Relaxed surfaces of Ru3Os2FeMgAl2Si7 (P-1)

Miller indices refer to the conventional cell with roughly a = 9.3 Å, b = 6.6 Å, c = 7.9 Å, alpha = 103.3°, beta = 106.6°, gamma = 100.0°. A slab's termination, or an adsorbate's site, needn't be the most stable one. Unless it was free, the lattice is the bulk crystal's, which may come from another functional.

A (10-1) slab (8 Al, 4 Fe, 4 Mg, 8 Os, 12 Ru and 28 Si atoms), relaxed in r2SCAN+rVV10:
64
Lattice="6.6082 0 0 -3.185 9.755 0 0 0 27.9781" pbc="T T F"
Mg 3.163 3.072 7.276
Si 0.358 1.506 7.739
Al 1.237 9.74 7.926
Si 2.013 5.357 8.2
Ru 4.059 6.474 8.396
Si -1.252 4.549 8.51
Fe 0.968 3.509 8.772
Os 2.377 0.966 8.853
Os 5.098 2.269 9.115
Ru 3.254 9.38 9.235
Si -1.107 8.339 9.298
Si 2.086 7.377 9.425
Ru 0.062 6.229 9.613
Si 2.953 3.055 9.922
Si 0.537 1.806 10.36
Al 4.157 0.402 10.609
Al 3.959 5.823 10.687
Si 1.071 4.383 10.888
Si 5.227 3.108 11.344
Si 2.891 8.563 11.499
Ru -1.651 9.721 11.535
Si -0.446 7.584 11.651
Ru 1.779 6.585 11.958
Os 3.066 3.895 12.151
Os -0.717 5.24 12.286
Fe 0.611 2.644 12.607
Si 2.765 1.638 12.887
Si 6.178 0.704 13.008
Ru 0.948 9.327 12.989
Al 3.783 6.049 13.381
Si 1.265 4.762 13.675
Mg 4.95 3.438 14.019
Mg -1.711 8.85 13.959
Si 1.974 7.526 14.303
Al -0.544 6.239 14.597
Si 0.246 1.829 14.97
Ru 2.291 2.961 14.99
Si 3.659 0.895 15.091
Fe 2.629 9.644 15.372
Os 3.957 7.048 15.692
Os 0.174 8.393 15.827
Ru 1.461 5.703 16.02
Si 3.685 4.704 16.327
Ru 4.89 2.566 16.443
Si 0.348 3.725 16.479
Si -1.988 9.18 16.634
Si 2.168 7.905 17.09
Al -0.72 6.465 17.291
Al 2.267 2.131 17.369
Si 5.887 0.727 17.618
Si 0.286 9.232 18.056
Ru 3.177 6.059 18.365
Si 1.153 4.911 18.553
Ru -0.014 2.907 18.743
Si 4.346 3.948 18.68
Os 1.326 0.264 18.863
Os 4.047 1.567 19.126
Fe 2.271 8.778 19.206
Si -2.117 7.739 19.468
Ru -0.82 5.814 19.583
Si 1.227 6.93 19.779
Al 2.002 2.547 20.052
Si 6.066 1.027 20.239
Mg 0.076 9.215 20.702

A (10-1) slab (8 Al, 4 Fe, 4 Mg, 8 Os, 12 Ru and 28 Si atoms), relaxed in r2SCAN+rVV10 with the first 25 atoms held:
64
Lattice="6.6082 0 0 -3.185 9.755 0 0 0 27.664" pbc="T T F"
Si 5.232 3.082 11.342
Si 2.906 8.556 11.588
Ru -1.658 9.705 11.576
Si -0.447 7.559 11.747
Ru 1.781 6.566 11.96
Os 3.073 3.902 12.11
Os -0.706 5.22 12.303
Fe 0.635 2.64 12.6
Si 2.776 1.645 12.875
Si 6.165 0.729 13.015
Ru 0.951 9.323 13.01
Al 3.802 6.073 13.354
Si 1.276 4.758 13.67
Mg 4.946 3.412 13.994
Mg -1.707 8.875 14.003
Si 1.964 7.53 14.326
Al -0.563 6.214 14.642
Si 0.259 1.804 14.982
Ru 2.288 2.964 14.986
Si 3.648 0.888 15.121
Fe 2.604 9.647 15.396
Os 3.945 7.068 15.693
Os 0.166 8.386 15.886
Ru 1.458 5.722 16.036
Si 3.686 4.729 16.249
Mg 3.152 3.049 7.246
Mg 0.008 7.224 7.184
Si 0.354 1.487 7.744
Al 4.461 0.008 7.826
Si 2.018 5.364 8.101
Ru 4.085 6.504 8.37
Si -1.255 4.548 8.479
Fe 0.981 3.508 8.744
Os 2.371 0.946 8.883
Os 5.085 2.259 9.091
Ru 3.251 9.382 9.282
Si 2.124 7.339 9.511
Si -1.17 8.337 9.452
Ru 0.069 6.226 9.658
Si 2.957 3.067 9.891
Si 0.544 1.82 10.347
Al 4.183 0.337 10.572
Al 4.005 5.79 10.661
Si 1.066 4.359 10.872
Ru 4.877 2.575 16.434
Si 0.34 3.738 16.473
Si -1.989 9.182 16.667
Si 2.167 7.924 17.117
Al -0.729 6.455 17.292
Al 2.265 2.158 17.355
Si 5.875 0.734 17.623
Si 0.256 9.146 18.242
Ru 3.187 6.071 18.355
Si 4.326 3.951 18.644
Si 1.165 4.938 18.556
Ru -0.022 2.938 18.718
Os 1.33 0.306 18.853
Os 4.038 1.571 19.081
Fe 2.321 8.778 19.212
Si -2.085 7.76 19.478
Ru -0.829 5.803 19.558
Si 1.128 7.028 19.771
Al 2.003 2.57 20.036
Si 6.037 1.062 20.211

A (010) slab (8 Al, 4 Fe, 4 Mg, 8 Os, 12 Ru and 28 Si atoms), relaxed in r2SCAN+rVV10:
64
Lattice="7.8937 0 0 -2.6489 8.909 0 0 0 25.7966" pbc="T T F"
Si 5.044 2.708 7.178
Mg 0.304 1.487 7.447
Si 1.348 7.829 7.421
Si 2.575 3.404 7.46
Al 4.28 7.331 7.545
Al -1.029 5.652 7.735
Os 5.733 0.577 7.767
Os 4.502 4.868 7.825
Ru 2.974 1.098 8.114
Ru 1.507 5.447 8.136
Si -0.751 8.391 9.417
Si 0.494 3.858 9.494
Si 4.713 1.62 9.668
Si 3.258 5.87 9.716
Fe 3.096 3.444 9.772
Si 5.518 4.055 9.802
Ru 1.715 7.932 9.766
Si 4.172 8.717 9.803
Ru 5.654 6.674 9.901
Si 1.565 1.81 10.003
Fe 7.033 2.195 10.026
Si 0.201 6.217 10.076
Ru 0.62 0.303 11.563
Ru -0.794 4.746 11.59
Os 5.453 0.788 11.778
Si 3.914 2.629 11.805
Os 4.235 5.05 11.77
Mg 1.7 4.157 11.938
Al 2.786 7.141 11.851
Al 0.431 8.64 11.934
Si -0.695 2.346 12.315
Si 5.845 6.789 12.338
Si 1.411 1.612 13.481
Si 0.115 6.078 13.459
Al 5.529 4.228 13.863
Al 3.174 5.726 13.946
Mg 4.26 8.711 13.859
Si 4.695 1.329 13.992
Os 3.156 3.17 14.018
Os 1.725 7.817 14.027
Ru 0.095 3.655 14.234
Ru -1.139 8.122 14.207
Si 5.759 6.65 15.721
Fe 1.576 1.763 15.77
Si 7.044 2.149 15.794
Ru 0.306 6.193 15.895
Fe 5.513 0.514 16.025
Si 1.788 4.151 15.994
Ru 4.245 4.935 16.031
Si 0.442 8.813 15.995
Si 3.896 2.338 16.128
Si 2.702 6.998 16.081
Si 0.221 0.1 16.302
Si -1.182 4.476 16.379
Ru 5.635 2.86 17.682
Ru 4.453 7.421 17.66
Os 2.876 3.381 18.029
Os 1.458 7.999 17.971
Al -0.905 7.215 18.061
Si 6.034 0.554 18.336
Mg 0.411 2.471 18.35
Al 1.68 5.536 18.251
Si 4.612 5.038 18.376
Si 3.565 1.25 18.619

A (20-1) slab (12 Al, 6 Fe, 6 Mg, 12 Os, 18 Ru and 42 Si atoms), relaxed in r2SCAN+rVV10:
96
Lattice="6.6082 0 0 -1.3814 14.9891 0 0 0 26.5682" pbc="T T F"
Al -0.394 6.135 7.309
Ru 4.882 2.051 7.412
Si 2.25 13.457 7.42
Ru 1.046 9.54 7.482
Si 4.704 14.857 7.499
Si 0.283 3.19 7.592
Si 2.86 10.85 7.584
Si 2.14 7.426 7.678
Mg 4.926 8.874 7.742
Al 2.397 1.21 7.878
Si 3.818 4.084 8.004
Si -0.264 11.499 8
Ru 1.576 5.034 8.295
Fe 4.166 12.461 8.331
Os 0.088 13.864 8.366
Os 4.115 6.419 8.561
Os 2.923 14.93 9.216
Ru 0.179 1.333 9.436
Os 0.307 7.453 9.426
Fe 2.775 8.755 9.589
Si 4.515 2.328 9.716
Si 0.594 9.813 9.753
Si 1.26 3.31 9.918
Al 5.929 5.133 9.867
Si 3.827 10.7 9.876
Mg 1.894 12.566 9.899
Si 4.902 13.921 10.156
Si 2.337 6.516 10.289
Al 2.167 0.225 10.446
Si 4.766 7.876 10.399
Ru 3.324 4.314 10.519
Ru -0.732 11.711 10.535
Ru 5.93 3.298 11.626
Ru 1.867 10.718 11.662
Al 3.046 14.738 11.697
Si 0.414 7.132 11.77
Si 2.86 8.496 11.898
Si 0.344 1.102 11.97
Si 3.954 11.713 12.112
Si 1.371 4.296 12.15
Mg 3.284 2.433 12.275
Al -0.759 9.881 12.298
Si 4.579 5.196 12.466
Si 0.678 12.699 12.457
Fe 2.43 6.2 12.689
Ru 5.067 13.693 12.696
Os 4.873 7.548 12.809
Os 2.323 0.064 12.987
Os 1.1 8.635 13.582
Os 5.158 1.151 13.759
Fe 0.993 2.499 13.88
Ru 3.583 9.994 13.872
Si 5.452 3.503 14.102
Si 1.364 10.989 14.112
Mg 0.139 6.266 14.293
Al 2.8 13.807 14.27
Si 2.052 4.403 14.418
Si 4.697 11.975 14.456
Si 3.079 7.597 14.598
Si 0.563 0.203 14.67
Si 3.009 1.567 14.798
Ru 4.102 5.401 14.942
Al 5.605 8.95 14.871
Ru 0.174 12.97 14.906
Ru 0.099 4.385 16.049
Ru 2.774 11.977 16.033
Al 1.257 8.474 16.122
Si 5.265 0.822 16.169
Si 1.086 2.183 16.279
Si 3.748 9.767 16.412
Al 4.102 3.565 16.701
Si 2.163 5.389 16.65
Mg 0.148 11.122 16.669
Si 4.823 12.988 16.692
Si 1.448 13.875 16.815
Si 5.517 6.371 16.852
Fe -0.733 14.933 16.979
Os 3.117 1.246 17.142
Ru 3.244 7.366 17.132
Os 5.727 8.758 17.353
Os 5.916 2.279 18.008
Os 1.954 9.823 18.202
Fe 4.484 11.227 18.237
Ru 1.847 3.665 18.273
Si -0.394 4.615 18.565
Si 2.306 12.189 18.568
Al 1.027 7.489 18.69
Mg 3.724 14.814 18.826
Si 1.283 1.273 18.89
Si 3.14 5.509 18.976
Si -0.818 12.838 18.984
Si 3.946 8.831 19.069
Si -0.208 10.231 19.148
Ru 0.996 14.148 19.087
Ru 5.15 6.648 19.156
Al 3.818 2.564 19.26

A (2-10) slab (12 Al, 6 Fe, 6 Mg, 12 Os, 18 Ru and 42 Si atoms), relaxed in r2SCAN+rVV10:
96
Lattice="7.8937 0 0 2.2251 13.6424 0 0 0 25.8887" pbc="T T F"
Mg 8.331 4.227 7.055
Al 5.476 11.157 7.409
Ru 4.272 13.433 7.637
Si 1.603 6.632 7.695
Fe 7.16 6.667 7.69
Al 6.419 1.67 7.849
Si 6.674 13.461 7.778
Ru 3.003 4.39 7.936
Si 4.779 6.085 7.892
Ru 7.949 11.197 8.035
Os 5.928 4.043 8.147
Si 3.347 8.433 8.097
Si 9.747 12.869 8.103
Si 2.153 2.118 8.311
Si 7.233 8.871 8.266
Os 3.146 10.799 8.29
Si 4.288 2.83 9.367
Os 5.374 7.79 9.459
Si 9.26 9.719 9.492
Os 0.481 0.899 9.663
Si 1.937 5.251 9.738
Si 6.855 5.644 9.686
Si 3.987 12.442 9.828
Ru 3.413 0.593 9.927
Al 7.437 3.175 9.879
Ru 8.566 7.397 9.931
Si 4.629 10.023 9.938
Si 6.944 12.085 9.852
Ru 4.426 5.126 10.304
Fe 9.504 11.964 10.343
Mg 5.891 0.709 10.603
Al 3.091 7.457 10.634
Mg 6.859 9.263 11.225
Al 1.777 2.426 11.286
Ru 8.368 4.824 11.534
Fe 5.481 11.663 11.512
Al 5.418 6.791 11.861
Ru 9.345 9.416 11.946
Si 7.99 11.591 11.939
Si 2.431 13.577 11.881
Ru 4.238 2.572 11.976
Si 2.904 4.727 11.985
Si 3.13 11.164 11.985
Si 5.94 4.317 12.141
Os 4.365 9.051 12.161
Os 7.313 2.187 12.33
Si 3.474 0.251 12.355
Si 8.5 7.139 12.399
Si 5.559 1.076 13.534
Si 2.758 7.831 13.489
Os 3.945 12.783 13.559
Os 6.893 5.919 13.728
Si 5.318 10.653 13.748
Si 3.268 3.379 13.949
Si 8.128 3.806 13.904
Ru 1.913 5.554 13.943
Si 8.353 10.243 13.903
Ru 7.02 12.398 13.913
Si 0.933 1.393 14.007
Al 5.84 8.179 14.028
Fe 5.777 3.307 14.376
Ru 2.89 10.146 14.354
Al 9.481 12.544 14.602
Mg 4.398 5.707 14.664
Mg 3.142 0.618 15.286
Al 8.167 7.513 15.254
Fe 1.754 3.005 15.546
Ru 6.831 9.844 15.585
Ru 5.619 0.735 15.962
Si 4.314 2.885 16.037
Si 6.629 4.947 15.951
Ru 2.692 7.573 15.958
Al 3.821 11.795 16.01
Si 7.271 2.528 16.061
Os 0.658 0.428 16.225
Si 4.403 9.326 16.203
Si 9.321 9.718 16.151
Si 1.998 5.251 16.397
Os 5.884 7.18 16.43
Si 6.97 12.14 16.522
Os 8.112 4.171 17.599
Si 4.025 6.099 17.622
Si 9.105 12.852 17.578
Os 5.33 10.927 17.742
Si 1.511 2.101 17.785
Si 7.911 6.536 17.792
Ru 3.309 3.773 17.853
Si 6.479 8.885 17.996
Ru 8.255 10.58 17.953
Al 4.838 13.3 18.039
Si 4.584 1.509 18.11
Si 1.761 8.338 18.194
Fe 4.098 8.303 18.199
Ru 6.986 1.537 18.252
Al 5.782 3.813 18.48
Mg 2.927 10.743 18.834

A (100) slab (8 Al, 4 Fe, 4 Mg, 8 Os, 12 Ru and 28 Si atoms), relaxed in r2SCAN+rVV10:
64
Lattice="6.6082 0 0 -1.8036 7.6849 0 0 0 32.0289" pbc="T T F"
Si 2.322 3.334 7.438
Si -0.399 5.155 7.732
Fe 4.253 4.118 8.154
Si 4.742 1.876 8.322
Si 3.623 6.514 8.712
Os 1.691 5.18 8.826
Al 0.66 7.42 9.309
Ru 2.568 2.204 9.45
Mg 0.01 3.224 9.411
Ru -0.107 0.697 9.765
Os -1.114 5.628 10.086
Si 3.51 4.219 10.381
Si 4.408 1.23 10.656
Ru 3.044 6.538 11.165
Al 0.977 5.238 11.322
Si 1.169 1.887 11.518
Si -1.333 7.22 11.906
Al 5.363 4.082 12.089
Ru 3.37 2.572 12.32
Si 3.702 0.156 12.701
Si 2.837 4.935 13.077
Os 0.86 3.521 13.3
Al 5.607 1.772 13.59
Ru 1.655 0.706 13.722
Mg -0.092 5.862 14.145
Ru 3.862 6.944 14.062
Os 4.641 3.972 14.583
Si 2.627 2.67 14.78
Si 1.834 7.496 15.08
Fe 2.193 4.991 15.453
Si 0.19 3.667 15.647
Si 0.404 0.358 15.821
Si 4.346 5.708 16.208
Si 4.56 2.4 16.382
Fe 2.557 1.076 16.576
Si 1.113 6.255 16.949
Si 2.124 3.397 17.248
Os 0.109 2.095 17.446
Mg 4.842 0.205 17.884
Ru -0.915 6.807 17.967
Ru 3.095 5.361 18.307
Al -0.856 4.295 18.439
Os 3.891 2.546 18.729
Si 1.913 1.132 18.952
Si 1.049 5.911 19.328
Ru 1.38 3.495 19.709
Al 5.996 1.985 19.94
Si 4.28 6.531 20.123
Si 3.581 4.18 20.511
Al 3.773 0.829 20.707
Ru -0.098 7.214 20.864
Si 0.342 4.837 21.373
Si 1.241 1.848 21.648
Os 5.864 0.439 21.943
Ru 4.858 5.37 22.264
Mg 4.74 2.843 22.618
Ru 2.182 3.863 22.579
Al 2.287 6.332 22.72
Os 3.06 0.887 23.203
Si -0.676 7.238 23.316
Si 0.008 4.191 23.707
Fe 0.497 1.949 23.875
Si 5.149 0.912 24.296
Si 2.428 2.733 24.591

A (10-1) slab (12 Al, 6 Fe, 6 Mg, 12 Os, 18 Ru and 42 Si atoms), relaxed in r2SCAN+rVV10 with the first 42 atoms held:
96
Lattice="6.6082 0 0 -3.185 9.755 0 0 0 34.7617" pbc="T T F"
Si 6.165 0.729 13.005
Ru 0.951 9.323 13.001
Al 3.802 6.073 13.345
Si 1.276 4.758 13.661
Mg 4.946 3.412 13.985
Mg -1.707 8.875 13.994
Si 1.964 7.53 14.317
Al -0.563 6.214 14.633
Si 0.259 1.804 14.973
Ru 2.288 2.964 14.977
Si 3.648 0.888 15.112
Fe 2.604 9.647 15.387
Os 3.945 7.068 15.684
Os 0.166 8.386 15.877
Ru 1.458 5.722 16.027
Si 3.686 4.729 16.24
Ru 4.897 2.583 16.411
Si 0.334 3.732 16.399
Si -1.993 9.206 16.645
Si 2.186 7.961 17.12
Al 2.245 2.15 17.386
Al -0.809 6.527 17.376
Si 5.858 0.715 17.642
Si 0.244 9.226 18.117
Si 1.102 4.945 18.362
Ru 3.147 6.093 18.351
Si 4.358 3.948 18.522
Ru -0.022 2.955 18.735
Os 1.27 0.291 18.885
Os 4.099 1.609 19.078
Fe 2.255 8.784 19.374
Si -2.212 7.789 19.65
Ru -0.853 5.712 19.784
Si 1.176 6.873 19.789
Al 1.999 2.462 20.128
Si 6.08 1.146 20.445
Mg 3.098 5.264 20.777
Mg -0.043 9.556 20.768
Si 0.16 3.919 21.1
Al 4.242 2.603 21.417
Si 1.879 7.947 21.756
Ru -2.7 9.108 21.761
Mg 3.168 3.066 7.273
Si 0.366 1.497 7.738
Al 1.243 9.728 7.929
Si 2.016 5.356 8.194
Ru 4.064 6.472 8.392
Si -1.243 4.546 8.501
Fe 0.975 3.505 8.767
Os 2.384 0.96 8.854
Os 5.104 2.264 9.109
Ru 3.258 9.376 9.244
Si -1.103 8.335 9.304
Si 2.092 7.373 9.432
Ru 0.065 6.226 9.615
Si 2.959 3.049 9.917
Si 0.545 1.8 10.358
Al 4.164 0.394 10.61
Al 3.969 5.812 10.675
Si 1.078 4.381 10.88
Si 5.237 3.117 11.325
Si 2.9 8.561 11.513
Ru -1.646 9.718 11.546
Si -0.446 7.581 11.661
Ru 1.782 6.582 11.958
Os 3.072 3.893 12.142
Os -0.709 5.236 12.287
Fe 0.619 2.643 12.598
Si 2.769 1.635 12.883
Si -1.334 7.042 21.878
Fe 0.817 6.033 22.164
Os 2.144 3.44 22.475
Os 4.972 4.784 22.62
Ru -0.347 2.094 22.804
Si 1.881 1.096 23.101
Si 5.144 0.115 23.249
Ru -0.104 8.714 23.215
Si 2.807 5.559 23.437
Si 0.358 4.295 23.882
Al 4.075 2.865 24.087
Al 3.88 8.282 24.151
Si 0.891 6.877 24.404
Si -1.523 5.627 24.844
Ru 1.371 2.451 25.147
Si 5.952 1.304 25.329
Si 2.539 0.342 25.458
Ru 1.6 9.055 25.518
Os 2.94 6.413 25.653
Os -0.948 7.716 25.908
Fe 0.461 5.171 25.995
Si 2.679 4.13 26.261
Ru 3.98 2.204 26.37
Si -0.581 3.32 26.568
Al 3.616 8.703 26.832
Si 1.07 7.18 27.024
Mg -1.732 5.61 27.489

A (010) slab (12 Al, 6 Fe, 6 Mg, 12 Os, 18 Ru and 42 Si atoms), relaxed in r2SCAN+rVV10 with the first 40 atoms held:
96
Lattice="7.8937 0 0 -2.6489 8.909 0 0 0 32.0148" pbc="T T F"
Al 0.445 8.681 11.949
Mg 1.739 4.182 11.976
Si -0.681 2.344 12.28
Si 5.845 6.772 12.368
Si 0.115 6.095 13.428
Si 1.396 1.615 13.517
Al 5.515 4.186 13.847
Mg 4.221 8.686 13.821
Si 4.677 1.319 14.002
Os 3.154 3.165 14.04
Al 3.245 5.769 13.978
Os 1.722 7.809 13.998
Ru -1.197 8.155 14.229
Ru 0.074 3.65 14.255
Si 6.977 2.183 15.781
Si 5.694 6.702 15.773
Si 0.496 8.834 15.842
Fe 1.599 1.763 15.881
Si 1.794 4.212 15.898
Ru 0.244 6.25 15.868
Fe 5.5 0.545 16.134
Ru 4.206 4.966 16.146
Si 2.656 7.005 16.117
Si 0.122 0.125 16.234
Si 3.955 2.383 16.173
Si -1.244 4.515 16.242
Ru 5.648 3.062 17.785
Ru 4.376 7.567 17.76
Si 2.422 0.988 18.013
Os 2.728 3.407 18.016
Al 1.205 5.447 18.037
Os 1.296 8.052 17.975
Mg 0.23 2.531 18.194
Al -1.065 7.031 18.168
Si 5.703 0.693 18.498
Si 4.335 5.122 18.587
Si 6.499 4.445 19.646
Si 5.131 8.873 19.735
Mg 2.711 7.035 20.039
Al 4.005 2.535 20.065
Si 5.064 2.708 7.18
Mg 0.324 1.481 7.449
Si 1.36 7.829 7.422
Si 2.589 3.405 7.465
Al 4.294 7.328 7.543
Al -1.009 5.65 7.746
Os 5.751 0.576 7.766
Os 4.522 4.867 7.829
Ru 2.989 1.096 8.121
Ru 1.527 5.449 8.144
Si -0.736 8.391 9.431
Si 0.525 3.859 9.511
Si 4.73 1.622 9.664
Si 3.282 5.868 9.717
Fe 3.107 3.448 9.779
Si 5.528 4.057 9.809
Ru 1.729 7.937 9.764
Si 4.184 8.712 9.808
Ru 5.673 6.669 9.922
Si 1.582 1.809 10.009
Fe 7.044 2.199 10.02
Si 0.221 6.22 10.081
Ru 0.63 0.309 11.567
Ru -0.77 4.744 11.6
Os 5.456 0.794 11.785
Si 3.919 2.63 11.801
Os 4.25 5.046 11.792
Al 2.787 7.131 11.836
Os 1.643 1.514 20.23
Al 1.663 4.086 20.179
Os 0.2 6.171 20.222
Si 0.531 8.587 20.214
Ru 6.469 1.998 20.448
Ru 5.22 6.473 20.415
Si 4.229 4.997 21.934
Fe 0.055 0.109 21.994
Si 5.517 0.499 22.006
Ru -1.223 4.548 22.092
Si 0.266 2.505 22.207
Si -1.078 7.16 22.206
Fe 1.343 7.769 22.236
Ru 2.721 3.28 22.251
Si 1.168 5.349 22.298
Si 2.369 0.686 22.351
Si 3.925 7.357 22.503
Si 5.186 2.826 22.584
Ru 4.11 1.211 23.894
Ru 2.923 5.768 23.87
Os 1.348 1.731 24.249
Os -0.072 6.35 24.185
Al 5.459 5.567 24.268
Al 0.156 3.889 24.471
Si 1.861 7.812 24.55
Mg 6.775 0.827 24.566
Si 3.09 3.388 24.593
Si -0.614 8.509 24.835
